Relaxed point defects in Mg4CdTe5 (P3m1)

Each is one defect in a periodic cell, named by the atoms that it adds and removes. Nearby atoms may have rearranged, and its site needn't be the most stable one. Unless it was free, the lattice is the bulk crystal's, which may come from another functional.

One interstitial O atom (Cd8Mg32OTe40), relaxed in r2SCAN+rVV10 with the lattice free:
81
Lattice="4.5764 7.9133 0.0803 4.5764 -7.9133 -0.0803 0 -0.3749 -37.1832" pbc="T T T"
Mg 4.568 -0.469 -37.176
Te 4.568 -5.76 -36.356
Te 2.278 -1.804 -36.286
Te 6.859 -1.804 -36.286
Te 4.568 2.172 -36.254
Mg 4.568 -5.799 -33.574
Mg 2.276 -1.844 -33.492
Mg 6.861 -1.844 -33.492
Mg 4.568 2.163 -33.463
Te 4.568 -0.498 -32.645
Te 2.255 3.419 -32.51
Te 6.882 3.419 -32.51
Te 4.568 7.392 -32.488
Mg 4.568 -0.47 -29.875
Mg 2.2 3.359 -29.709
Mg 6.937 3.359 -29.709
Mg 4.568 7.362 -29.693
Te 2.331 -1.87 -29.004
Te 6.806 -1.87 -29.004
Te 4.568 2.139 -28.878
Te 4.568 -5.921 -28.691
Mg 2.474 -1.81 -26.253
Mg 6.663 -1.81 -26.253
Mg 4.568 2.267 -26.098
Mg 4.568 -5.865 -25.804
Te 4.568 -0.355 -25.169
Te 2.272 3.531 -25.143
Te 6.865 3.531 -25.143
Te 4.568 6.637 -25.001
O 4.568 -7.285 -24.501
Mg 4.568 -7.544 -22.568
Mg 2.214 -3.844 -22.455
Mg 6.922 -3.844 -22.455
Mg 4.568 -0.019 -22.352
Te 2.179 -1.186 -21.578
Te 6.958 -1.186 -21.578
Te 4.568 -4.993 -21.499
Te 4.568 2.649 -21.491
Cd 2.255 -1.231 -18.752
Cd 6.882 -1.231 -18.752
Cd 4.568 -5.153 -18.685
Cd 4.568 2.681 -18.662
Te 4.568 -7.821 -17.785
Te 2.25 -3.868 -17.739
Te 6.887 -3.868 -17.739
Te 4.568 0.028 -17.723
Mg 4.568 -7.856 -14.992
Mg 2.27 -3.899 -14.948
Mg 6.866 -3.899 -14.948
Mg 4.568 0.039 -14.925
Te 4.568 -5.221 -14.083
Te 2.277 -1.27 -14.033
Te 6.859 -1.27 -14.033
Te 4.568 2.668 -13.998
Cd 4.568 -5.258 -11.258
Cd 2.278 -1.304 -11.209
Cd 6.858 -1.304 -11.209
Cd 4.568 2.646 -11.173
Te 4.568 -7.906 -10.286
Te 2.278 -3.955 -10.247
Te 6.858 -3.955 -10.247
Te 4.568 0 -10.203
Mg 4.568 -7.938 -7.495
Mg 2.28 -3.982 -7.456
Mg 6.857 -3.982 -7.456
Mg 4.568 -0.026 -7.414
Te 4.568 -5.308 -6.563
Te 2.28 -1.352 -6.522
Te 6.856 -1.352 -6.522
Te 4.568 2.604 -6.481
Mg 4.568 -5.339 -3.772
Mg 2.284 -1.378 -3.731
Mg 6.853 -1.378 -3.731
Mg 4.568 2.574 -3.691
Te 4.568 -0.072 -2.789
Te 2.28 3.885 -2.769
Te 6.857 3.885 -2.769
Te 4.568 7.838 -2.725
Mg 2.281 3.862 0.018
Mg 6.856 3.862 0.018
Mg 4.568 7.806 0.064
